Relaxed structures from a DFT study of these cases:
- the reaction Si-H* + HfCl4 → Si-HfCl3* + HCl on Si(100)-(2×1), with one H on each dimer atom
- the reaction Si-H* + HfCl4 → Si-Cl* + HfHCl3 on Si(100)-(2×1), with one H on each dimer atom
- HfCl4 adsorbed on Si(100)-(2×1), with one H on each dimer atom

They can include metastable forms and reference structures, such as a clean host or a free molecule. Learned potentials proposed many of the starting structures, and made any amorphous part.

A slab (Cl4H24HfSi56), relaxed in r2SCAN+rVV10 with the first 32 atoms held:
85
Lattice="10.8715 0 0 0 10.8715 0 0 0 30" pbc="T T F"
H 0.806 0.806 6.006
H 6.239 0.804 6
H 1.912 1.912 6.006
H 7.35 1.914 6
H 3.524 3.524 6.006
H 8.957 3.522 6
H 4.63 4.63 6.006
H 10.068 4.632 6
H 0.804 6.239 6
H 6.242 6.242 6.006
H 7.348 7.348 6.006
H 1.914 7.35 6
H 3.522 8.957 6
H 8.959 8.959 6.006
H 4.632 10.068 6
H 10.066 10.066 6.006
Si 0 0 6.928
Si 5.436 0 6.928
Si 2.718 2.718 6.928
Si 8.154 2.718 6.928
Si 0 5.436 6.928
Si 5.436 5.436 6.928
Si 2.718 8.154 6.928
Si 8.154 8.154 6.928
Si 4.077 1.359 8.287
Si 9.513 1.359 8.287
Si 1.359 4.077 8.287
Si 6.795 4.077 8.287
Si 4.077 6.795 8.287
Si 9.513 6.795 8.287
Si 1.359 9.513 8.287
Si 6.795 9.513 8.287
Si 8.133 0.021 9.643
Si 5.458 2.696 9.644
Si 10.848 2.742 9.645
Si 8.176 5.414 9.643
Si 2.694 5.46 9.643
Si 0.026 8.128 9.643
Si 5.412 8.177 9.645
Si 2.74 10.85 9.643
Si 1.358 1.359 10.918
Si 4.074 4.079 10.919
Si 6.795 6.796 10.918
Si 9.516 9.509 10.915
Si 6.795 1.359 11.08
Si 9.514 4.082 11.083
Si 1.36 6.793 11.088
Si 4.072 9.512 11.084
Si 2.716 2.72 12.235
Si 5.434 5.438 12.235
Si 8.161 8.15 12.232
Si 0.004 10.865 12.232
Si 8.155 2.72 12.476
Si 10.869 5.441 12.492
Si 2.712 8.156 12.492
Si 5.434 10.87 12.476
Si 9.589 1.283 13.71
Si 4 1.43 13.719
Si 1.417 3.991 13.732
Si 6.723 4.153 13.719
Si 4.163 6.737 13.732
Si 9.438 6.874 13.74
Si 6.871 9.437 13.71
Si 1.279 9.587 13.74
Si 2.216 0.506 14.943
Si 0.505 2.188 14.944
Si 4.946 3.208 14.94
Si 3.246 4.907 14.886
Si 7.647 5.938 14.943
Si 5.965 7.649 14.944
Si 8.645 10.381 14.93
Si 10.343 8.683 14.95
H 2.596 0.165 16.343
H 0.121 2.516 16.344
H 5.299 2.855 16.346
H 2.887 5.267 16.311
H 7.988 5.557 16.343
H 5.637 8.033 16.344
H 8.263 10.762 16.322
H 10.679 8.346 16.361
Cl 0.053 5.337 17.066
Cl 2.818 8.099 17.071
Hf 1.884 6.267 18.146
Cl 3.396 4.75 19.024
Cl 0.931 7.217 20.015

A slab (Cl4H24HfSi56), relaxed in r2SCAN+rVV10 with the first 32 atoms held:
85
Lattice="10.8715 0 0 0 10.8715 0 0 0 30" pbc="T T F"
H 0.806 0.806 6.006
H 6.239 0.804 6
H 1.912 1.912 6.006
H 7.35 1.914 6
H 3.524 3.524 6.006
H 8.957 3.522 6
H 4.63 4.63 6.006
H 10.068 4.632 6
H 0.804 6.239 6
H 6.242 6.242 6.006
H 7.348 7.348 6.006
H 1.914 7.35 6
H 3.522 8.957 6
H 8.959 8.959 6.006
H 4.632 10.068 6
H 10.066 10.066 6.006
Si 0 0 6.928
Si 5.436 0 6.928
Si 2.718 2.718 6.928
Si 8.154 2.718 6.928
Si 0 5.436 6.928
Si 5.436 5.436 6.928
Si 2.718 8.154 6.928
Si 8.154 8.154 6.928
Si 4.077 1.359 8.287
Si 9.513 1.359 8.287
Si 1.359 4.077 8.287
Si 6.795 4.077 8.287
Si 4.077 6.795 8.287
Si 9.513 6.795 8.287
Si 1.359 9.513 8.287
Si 6.795 9.513 8.287
Si 8.131 0.023 9.642
Si 5.46 2.695 9.645
Si 10.847 2.743 9.643
Si 8.178 5.413 9.644
Si 2.696 5.458 9.643
Si 0.024 8.13 9.645
Si 5.414 8.176 9.644
Si 2.74 10.85 9.644
Si 1.356 1.362 10.916
Si 4.076 4.076 10.918
Si 6.797 6.793 10.919
Si 9.513 9.513 10.918
Si 6.799 1.359 11.083
Si 9.512 4.079 11.087
Si 1.359 6.791 11.084
Si 4.076 9.513 11.081
Si 10.868 0.006 12.232
Si 2.712 2.722 12.233
Si 5.436 5.434 12.234
Si 8.155 8.154 12.235
Si 5.436 0.001 12.479
Si 8.159 2.714 12.489
Si 0.004 5.431 12.49
Si 2.717 8.153 12.479
Si 9.591 1.285 13.737
Si 3.999 1.435 13.713
Si 1.434 3.998 13.739
Si 6.708 4.133 13.727
Si 4.149 6.717 13.721
Si 9.456 6.882 13.729
Si 6.871 9.441 13.722
Si 1.282 9.59 13.713
Si 2.222 0.495 14.933
Si 4.909 3.223 14.946
Si 3.224 4.933 14.946
Si 7.628 5.961 14.878
Si 5.928 7.661 14.943
Si 10.365 8.683 14.947
Si 8.655 10.368 14.946
Si 0.523 2.194 14.951
H 2.603 0.113 16.325
H 5.247 2.837 16.343
H 2.876 5.314 16.344
H 8.002 5.585 16.294
H 5.574 8.013 16.348
H 10.75 8.347 16.345
H 8.274 10.719 16.344
H 0.177 2.536 16.358
Cl 8.047 2.811 17.221
Cl 10.801 5.535 17.168
Hf 8.907 4.716 18.229
Cl 7.361 6.3 18.918
Cl 9.745 3.91 20.216

A slab (Cl4H24HfSi56), relaxed in r2SCAN+rVV10 with the first 32 atoms held:
85
Lattice="10.8715 0 0 0 10.8715 0 0 0 30" pbc="T T F"
H 0.806 0.806 6.006
H 6.239 0.804 6
H 1.912 1.912 6.006
H 7.35 1.914 6
H 3.524 3.524 6.006
H 8.957 3.522 6
H 4.63 4.63 6.006
H 10.068 4.632 6
H 0.804 6.239 6
H 6.242 6.242 6.006
H 7.348 7.348 6.006
H 1.914 7.35 6
H 3.522 8.957 6
H 8.959 8.959 6.006
H 4.632 10.068 6
H 10.066 10.066 6.006
Si 0 0 6.928
Si 5.436 0 6.928
Si 2.718 2.718 6.928
Si 8.154 2.718 6.928
Si 0 5.436 6.928
Si 5.436 5.436 6.928
Si 2.718 8.154 6.928
Si 8.154 8.154 6.928
Si 4.077 1.359 8.287
Si 9.513 1.359 8.287
Si 1.359 4.077 8.287
Si 6.795 4.077 8.287
Si 4.077 6.795 8.287
Si 9.513 6.795 8.287
Si 1.359 9.513 8.287
Si 6.795 9.513 8.287
Si 8.131 0.024 9.643
Si 5.459 2.696 9.642
Si 10.849 2.74 9.644
Si 8.176 5.413 9.644
Si 2.696 5.462 9.643
Si 0.024 8.132 9.643
Si 5.411 8.176 9.645
Si 2.742 10.846 9.644
Si 1.358 1.355 10.916
Si 4.078 4.079 10.915
Si 6.791 6.794 10.92
Si 9.516 9.516 10.917
Si 6.793 1.358 11.082
Si 9.513 4.077 11.082
Si 1.364 6.8 11.084
Si 4.074 9.508 11.087
Si 2.718 2.718 12.223
Si 5.435 5.433 12.241
Si 8.154 8.156 12.227
Si 0.006 10.867 12.24
Si 5.43 0.001 12.481
Si 8.153 2.715 12.481
Si 0.005 5.44 12.475
Si 2.715 8.158 12.5
Si 9.587 1.282 13.719
Si 3.997 1.439 13.717
Si 1.436 4.001 13.71
Si 6.72 4.144 13.729
Si 4.137 6.703 13.74
Si 9.446 6.878 13.711
Si 6.876 9.45 13.721
Si 1.284 9.594 13.751
Si 2.206 0.533 14.948
Si 0.498 2.225 14.934
Si 4.932 3.212 14.95
Si 7.68 5.924 14.935
Si 5.974 7.615 14.886
Si 8.661 10.371 14.95
Si 3.221 4.902 14.954
Si 10.355 8.662 14.953
H 0.121 2.611 16.325
H 5.306 2.815 16.338
H 2.814 5.25 16.343
H 8.069 5.575 16.33
H 5.62 8.019 16.299
H 10.7 8.271 16.35
H 8.282 10.759 16.338
H 2.587 0.211 16.351
Cl 2.824 8.248 17.105
Cl 5.54 5.668 18.123
Hf 4.694 7.809 18.408
Cl 6.247 9.525 18.545
Cl 3.819 7.738 20.535

A slab (Cl4H24HfSi56), relaxed in r2SCAN+rVV10 with the first 32 atoms held:
85
Lattice="10.8715 0 0 0 10.8715 0 0 0 30" pbc="T T F"
H 0.806 0.806 6.006
H 6.239 0.804 6
H 1.912 1.912 6.006
H 7.35 1.914 6
H 3.524 3.524 6.006
H 8.957 3.522 6
H 4.63 4.63 6.006
H 10.068 4.632 6
H 0.804 6.239 6
H 6.242 6.242 6.006
H 7.348 7.348 6.006
H 1.914 7.35 6
H 3.522 8.957 6
H 8.959 8.959 6.006
H 4.632 10.068 6
H 10.066 10.066 6.006
Si 0 0 6.928
Si 5.436 0 6.928
Si 2.718 2.718 6.928
Si 8.154 2.718 6.928
Si 0 5.436 6.928
Si 5.436 5.436 6.928
Si 2.718 8.154 6.928
Si 8.154 8.154 6.928
Si 4.077 1.359 8.287
Si 9.513 1.359 8.287
Si 1.359 4.077 8.287
Si 6.795 4.077 8.287
Si 4.077 6.795 8.287
Si 9.513 6.795 8.287
Si 1.359 9.513 8.287
Si 6.795 9.513 8.287
Si 8.13 0.026 9.644
Si 5.461 2.696 9.645
Si 10.848 2.74 9.644
Si 8.176 5.41 9.643
Si 2.696 5.459 9.644
Si 0.023 8.132 9.644
Si 5.413 8.176 9.642
Si 2.741 10.848 9.643
Si 1.356 1.356 10.917
Si 4.081 4.078 10.92
Si 6.794 6.793 10.916
Si 9.513 9.517 10.916
Si 6.798 1.364 11.088
Si 9.508 4.071 11.085
Si 1.359 6.794 11.083
Si 4.079 9.514 11.082
Si 10.866 0.005 12.24
Si 2.718 2.716 12.227
Si 5.437 5.439 12.241
Si 8.154 8.155 12.224
Si 5.443 -0.001 12.481
Si 8.158 2.714 12.501
Si 10.867 5.432 12.476
Si 2.719 8.156 12.481
Si 3.996 1.422 13.72
Si 1.427 3.994 13.712
Si 6.735 4.17 13.74
Si 4.152 6.728 13.729
Si 9.435 6.871 13.711
Si 6.874 9.433 13.718
Si 1.285 9.589 13.719
Si 9.589 1.278 13.752
Si 2.212 0.5 14.949
Si 4.899 3.256 14.886
Si 3.193 4.947 14.936
Si 10.374 8.647 14.934
Si 8.666 10.339 14.949
Si 0.518 2.209 14.953
Si 7.65 5.971 14.954
Si 5.938 7.661 14.95
H 2.591 0.113 16.337
H 5.25 2.849 16.298
H 2.805 5.297 16.331
H 8.054 5.626 16.345
H 5.565 8.053 16.34
H 10.752 8.261 16.326
H 0.177 2.6 16.35
H 8.284 10.66 16.352
Cl 8.069 2.645 17.073
Cl 5.319 5.155 18.161
Hf 6.202 3.023 18.399
Cl 4.693 1.267 18.511
Cl 7.095 3.068 20.52

A slab (Cl4H24HfSi56), relaxed in r2SCAN+rVV10 with the first 32 atoms held:
85
Lattice="10.8715 0 0 0 10.8715 0 0 0 30" pbc="T T F"
H 0.806 0.806 6.006
H 6.239 0.804 6
H 1.912 1.912 6.006
H 7.35 1.914 6
H 3.524 3.524 6.006
H 8.957 3.522 6
H 4.63 4.63 6.006
H 10.068 4.632 6
H 0.804 6.239 6
H 6.242 6.242 6.006
H 7.348 7.348 6.006
H 1.914 7.35 6
H 3.522 8.957 6
H 8.959 8.959 6.006
H 4.632 10.068 6
H 10.066 10.066 6.006
Si 0 0 6.928
Si 5.436 0 6.928
Si 2.718 2.718 6.928
Si 8.154 2.718 6.928
Si 0 5.436 6.928
Si 5.436 5.436 6.928
Si 2.718 8.154 6.928
Si 8.154 8.154 6.928
Si 4.077 1.359 8.287
Si 9.513 1.359 8.287
Si 1.359 4.077 8.287
Si 6.795 4.077 8.287
Si 4.077 6.795 8.287
Si 9.513 6.795 8.287
Si 1.359 9.513 8.287
Si 6.795 9.513 8.287
Si 8.128 0.024 9.644
Si 5.458 2.693 9.645
Si 10.849 2.741 9.643
Si 8.178 5.414 9.643
Si 2.695 5.458 9.644
Si 0.022 8.13 9.644
Si 5.414 8.178 9.643
Si 2.744 10.85 9.643
Si 1.361 1.361 10.916
Si 4.075 4.073 10.921
Si 6.798 6.798 10.917
Si 9.508 9.512 10.916
Si 6.79 1.356 11.088
Si 9.512 4.075 11.082
Si 1.359 6.794 11.082
Si 4.083 9.518 11.084
Si -0.001 0 12.222
Si 2.715 2.717 12.243
Si 5.438 5.436 12.227
Si 8.149 8.159 12.24
Si 8.155 2.712 12.481
Si 10.869 5.435 12.481
Si 2.722 8.159 12.475
Si 5.439 10.869 12.502
Si 9.593 1.279 13.716
Si 3.985 1.419 13.743
Si 1.425 4.002 13.731
Si 6.731 4.158 13.721
Si 4.16 6.728 13.71
Si 9.435 6.869 13.72
Si 1.282 9.59 13.709
Si 6.877 9.437 13.752
Si 4.897 3.258 14.888
Si 3.206 4.964 14.935
Si 7.652 5.943 14.95
Si 10.379 8.651 14.933
Si 8.688 10.359 14.947
Si 2.182 0.502 14.954
Si 0.492 2.214 14.95
Si 5.944 7.637 14.953
H 2.527 0.092 16.343
H 0.094 2.586 16.338
H 5.303 2.912 16.303
H 2.858 5.355 16.33
H 8.039 5.562 16.339
H 5.552 7.982 16.349
H 10.765 8.275 16.325
H 8.368 10.74 16.351
Cl 5.533 0.112 17.083
Cl 2.928 2.816 18.096
Hf 5.069 1.971 18.394
Cl 6.775 3.53 18.575
Cl 4.968 1.069 20.51

A slab (Cl4H24HfSi56), relaxed in r2SCAN+rVV10 with the first 32 atoms held:
85
Lattice="10.8715 0 0 0 10.8715 0 0 0 30" pbc="T T F"
H 0.806 0.806 6.006
H 6.239 0.804 6
H 1.912 1.912 6.006
H 7.35 1.914 6
H 3.524 3.524 6.006
H 8.957 3.522 6
H 4.63 4.63 6.006
H 10.068 4.632 6
H 0.804 6.239 6
H 6.242 6.242 6.006
H 7.348 7.348 6.006
H 1.914 7.35 6
H 3.522 8.957 6
H 8.959 8.959 6.006
H 4.632 10.068 6
H 10.066 10.066 6.006
Si 0 0 6.928
Si 5.436 0 6.928
Si 2.718 2.718 6.928
Si 8.154 2.718 6.928
Si 0 5.436 6.928
Si 5.436 5.436 6.928
Si 2.718 8.154 6.928
Si 8.154 8.154 6.928
Si 4.077 1.359 8.287
Si 9.513 1.359 8.287
Si 1.359 4.077 8.287
Si 6.795 4.077 8.287
Si 4.077 6.795 8.287
Si 9.513 6.795 8.287
Si 1.359 9.513 8.287
Si 6.795 9.513 8.287
Si 8.13 0.023 9.644
Si 5.459 2.694 9.643
Si 10.848 2.742 9.644
Si 8.177 5.414 9.643
Si 2.694 5.459 9.644
Si 0.023 8.131 9.644
Si 5.413 8.177 9.644
Si 2.742 10.849 9.643
Si 1.361 1.36 10.916
Si 4.076 4.075 10.916
Si 6.796 6.795 10.918
Si 9.512 9.512 10.918
Si 6.794 1.359 11.085
Si 9.512 4.079 11.084
Si 1.357 6.795 11.084
Si 4.077 9.513 11.085
Si 0.003 -0.001 12.229
Si 2.717 2.719 12.234
Si 5.437 5.432 12.229
Si 8.153 8.154 12.237
Si 5.435 0.001 12.487
Si 8.153 2.72 12.483
Si 10.87 5.437 12.487
Si 2.716 8.155 12.483
Si 9.592 1.284 13.715
Si 3.999 1.437 13.728
Si 1.435 4.001 13.726
Si 6.718 4.154 13.726
Si 4.152 6.715 13.716
Si 9.435 6.872 13.731
Si 6.87 9.438 13.73
Si 1.282 9.59 13.726
Si 2.208 0.509 14.945
Si 0.505 2.211 14.943
Si 4.927 3.227 14.946
Si 3.225 4.931 14.943
Si 7.644 5.943 14.948
Si 5.938 7.641 14.937
Si 10.365 8.663 14.948
Si 8.667 10.369 14.936
H 2.583 0.135 16.341
H 0.122 2.586 16.337
H 5.301 2.852 16.341
H 2.85 5.314 16.337
H 8.016 5.564 16.344
H 5.535 8.006 16.324
H 10.743 8.292 16.344
H 8.302 10.773 16.323
Cl 7.856 8.459 18.448
Cl 6.88 1.236 18.644
Cl 4.217 9.464 18.644
Hf 6.356 9.973 19.326
Cl 6.453 9.877 21.62

A slab (ClH23Si56), relaxed in r2SCAN+rVV10 with the first 32 atoms held:
80
Lattice="10.8715 0 0 0 10.8715 0 0 0 30" pbc="T T F"
H 0.806 0.806 6.006
H 6.239 0.804 6
H 1.912 1.912 6.006
H 7.35 1.914 6
H 3.524 3.524 6.006
H 8.957 3.522 6
H 4.63 4.63 6.006
H 10.068 4.632 6
H 0.804 6.239 6
H 6.242 6.242 6.006
H 7.348 7.348 6.006
H 1.914 7.35 6
H 3.522 8.957 6
H 8.959 8.959 6.006
H 4.632 10.068 6
H 10.066 10.066 6.006
Si 0 0 6.928
Si 5.436 0 6.928
Si 2.718 2.718 6.928
Si 8.154 2.718 6.928
Si 0 5.436 6.928
Si 5.436 5.436 6.928
Si 2.718 8.154 6.928
Si 8.154 8.154 6.928
Si 4.077 1.359 8.287
Si 9.513 1.359 8.287
Si 1.359 4.077 8.287
Si 6.795 4.077 8.287
Si 4.077 6.795 8.287
Si 9.513 6.795 8.287
Si 1.359 9.513 8.287
Si 6.795 9.513 8.287
Si 8.13 0.024 9.644
Si 5.458 2.695 9.644
Si 10.848 2.741 9.644
Si 8.177 5.414 9.643
Si 2.695 5.459 9.644
Si 0.025 8.129 9.644
Si 5.413 8.178 9.644
Si 2.74 10.849 9.643
Si 1.359 1.36 10.918
Si 4.077 4.077 10.919
Si 6.795 6.795 10.918
Si 9.514 9.512 10.915
Si 6.794 1.36 11.084
Si 9.513 4.079 11.083
Si 1.36 6.794 11.087
Si 4.075 9.513 11.083
Si 2.718 2.717 12.235
Si 5.437 5.436 12.235
Si 8.16 8.152 12.232
Si 0.002 10.866 12.232
Si 5.43 0.003 12.482
Si 8.151 2.724 12.482
Si 0.002 5.433 12.487
Si 2.721 8.152 12.487
Si 9.594 1.293 13.715
Si 3.999 1.436 13.73
Si 1.437 3.997 13.729
Si 6.717 4.155 13.729
Si 4.157 6.717 13.728
Si 9.438 6.867 13.728
Si 6.861 9.432 13.716
Si 1.286 9.588 13.727
Si 2.211 0.505 14.949
Si 3.227 4.927 14.947
Si 7.648 5.943 14.949
Si 10.369 8.657 14.942
Si 8.664 10.362 14.907
Si 0.508 2.208 14.951
Si 4.931 3.223 14.95
Si 5.945 7.646 14.95
H 2.589 0.125 16.342
H 0.122 2.586 16.341
H 5.309 2.846 16.343
H 2.848 5.307 16.34
H 8.026 5.565 16.343
H 5.566 8.032 16.34
H 10.719 8.309 16.35
Cl 8.117 0.037 16.843

A slab (Cl3H23HfSi56), relaxed in r2SCAN+rVV10 with the first 32 atoms held:
83
Lattice="10.8715 0 0 0 10.8715 0 0 0 30" pbc="T T F"
H 0.806 0.806 6.006
H 6.239 0.804 6
H 1.912 1.912 6.006
H 7.35 1.914 6
H 3.524 3.524 6.006
H 8.957 3.522 6
H 4.63 4.63 6.006
H 10.068 4.632 6
H 0.804 6.239 6
H 6.242 6.242 6.006
H 7.348 7.348 6.006
H 1.914 7.35 6
H 3.522 8.957 6
H 8.959 8.959 6.006
H 4.632 10.068 6
H 10.066 10.066 6.006
Si 0 0 6.928
Si 5.436 0 6.928
Si 2.718 2.718 6.928
Si 8.154 2.718 6.928
Si 0 5.436 6.928
Si 5.436 5.436 6.928
Si 2.718 8.154 6.928
Si 8.154 8.154 6.928
Si 4.077 1.359 8.287
Si 9.513 1.359 8.287
Si 1.359 4.077 8.287
Si 6.795 4.077 8.287
Si 4.077 6.795 8.287
Si 9.513 6.795 8.287
Si 1.359 9.513 8.287
Si 6.795 9.513 8.287
Si 8.129 0.028 9.642
Si 5.459 2.695 9.643
Si 10.847 2.742 9.644
Si 8.178 5.413 9.646
Si 2.693 5.459 9.644
Si 0.023 8.13 9.643
Si 5.415 8.174 9.644
Si 2.743 10.848 9.644
Si 1.36 1.361 10.914
Si 4.076 4.075 10.916
Si 6.797 6.794 10.923
Si 9.513 9.517 10.911
Si 6.796 1.363 11.086
Si 9.513 4.078 11.088
Si 1.355 6.792 11.085
Si 4.08 9.51 11.084
Si 0.003 -0.001 12.225
Si 2.714 2.721 12.232
Si 5.437 5.429 12.234
Si 8.154 8.164 12.23
Si 5.44 -0.001 12.483
Si 8.158 2.719 12.493
Si 10.87 5.434 12.495
Si 2.719 8.148 12.479
Si 9.596 1.277 13.722
Si 4 1.434 13.714
Si 1.435 3.996 13.737
Si 6.714 4.15 13.736
Si 4.147 6.703 13.719
Si 9.432 6.884 13.72
Si 6.88 9.443 13.73
Si 1.287 9.587 13.714
Si 2.219 0.497 14.935
Si 0.515 2.195 14.944
Si 4.925 3.212 14.947
Si 5.937 7.643 14.922
Si 10.376 8.663 14.942
Si 3.227 4.921 14.957
Si 7.659 5.937 14.966
Si 8.671 10.367 14.953
H 2.6 0.116 16.328
H 0.141 2.544 16.343
H 5.298 2.806 16.333
H 2.853 5.308 16.349
H 5.53 8.018 16.311
H 10.776 8.273 16.327
H 8.296 10.768 16.34
Hf 8.069 5.922 17.582
Cl 10.065 4.841 17.959
Cl 8.176 8.142 18.205
Cl 6.267 4.809 18.482

A slab (Cl3H23HfSi56), relaxed in r2SCAN+rVV10 with the first 32 atoms held:
83
Lattice="10.8715 0 0 0 10.8715 0 0 0 30" pbc="T T F"
H 0.806 0.806 6.006
H 6.239 0.804 6
H 1.912 1.912 6.006
H 7.35 1.914 6
H 3.524 3.524 6.006
H 8.957 3.522 6
H 4.63 4.63 6.006
H 10.068 4.632 6
H 0.804 6.239 6
H 6.242 6.242 6.006
H 7.348 7.348 6.006
H 1.914 7.35 6
H 3.522 8.957 6
H 8.959 8.959 6.006
H 4.632 10.068 6
H 10.066 10.066 6.006
Si 0 0 6.928
Si 5.436 0 6.928
Si 2.718 2.718 6.928
Si 8.154 2.718 6.928
Si 0 5.436 6.928
Si 5.436 5.436 6.928
Si 2.718 8.154 6.928
Si 8.154 8.154 6.928
Si 4.077 1.359 8.287
Si 9.513 1.359 8.287
Si 1.359 4.077 8.287
Si 6.795 4.077 8.287
Si 4.077 6.795 8.287
Si 9.513 6.795 8.287
Si 1.359 9.513 8.287
Si 6.795 9.513 8.287
Si 8.13 0.026 9.643
Si 5.459 2.695 9.643
Si 10.847 2.743 9.643
Si 8.177 5.413 9.646
Si 2.692 5.46 9.643
Si 0.023 8.131 9.643
Si 5.416 8.174 9.644
Si 2.743 10.847 9.644
Si 1.358 1.36 10.913
Si 4.074 4.075 10.913
Si 6.796 6.793 10.924
Si 9.514 9.516 10.913
Si 6.796 1.363 11.086
Si 9.513 4.077 11.088
Si 1.355 6.794 11.086
Si 4.081 9.509 11.084
Si 0.001 0.003 12.228
Si 2.715 2.718 12.228
Si 5.432 5.431 12.232
Si 8.159 8.159 12.232
Si 8.157 2.718 12.493
Si 0 5.433 12.493
Si 2.719 8.149 12.482
Si 5.44 10.87 12.482
Si 9.595 1.28 13.728
Si 3.999 1.432 13.713
Si 1.438 3.995 13.729
Si 6.708 4.15 13.728
Si 4.146 6.704 13.725
Si 9.439 6.882 13.727
Si 6.885 9.444 13.726
Si 1.286 9.59 13.713
Si 2.217 0.501 14.937
Si 0.515 2.203 14.945
Si 4.925 3.209 14.945
Si 5.946 7.643 14.914
Si 10.38 8.665 14.945
Si 3.225 4.917 14.956
Si 7.663 5.928 14.961
Si 8.672 10.366 14.956
H 2.6 0.119 16.328
H 0.146 2.571 16.342
H 5.307 2.8 16.327
H 2.838 5.299 16.346
H 5.564 8.024 16.312
H 10.788 8.282 16.328
H 8.291 10.755 16.345
Hf 7.728 5.868 17.603
Cl 9.308 4.311 18.212
Cl 5.609 5.244 18.266
Cl 8.325 7.998 18.257
